Relaxed crystal structures

Zr3Be2B4 (C2/m), relaxed in r2SCAN:
{"group": "C2/m", "cell": {"a": 9.097, "b": 3.307, "c": 6.766, "beta": 98.17}, "sites": [["Zr", "2a", 0, 0, 0], ["Zr", "4i", 0.3356, 0, 0.3311], ["Be", "4i", 0.3883, 0, 0.7223], ["B", "4i", 0.0522, 0, 0.3977], ["B", "4i", 0.2759, 0, 0.9516]]}

Zr4BN (P2/m), relaxed in r2SCAN:
{"group": "P2/m", "cell": {"a": 5.867, "b": 3.329, "c": 5.406, "beta": 93.81}, "sites": [["Zr", "2m", 0.356, 0, 0.2314], ["Zr", "2n", 0.8348, 0.5, 0.2404], ["B", "1a", 0, 0, 0], ["N", "1e", 0.5, 0.5, 0]]}
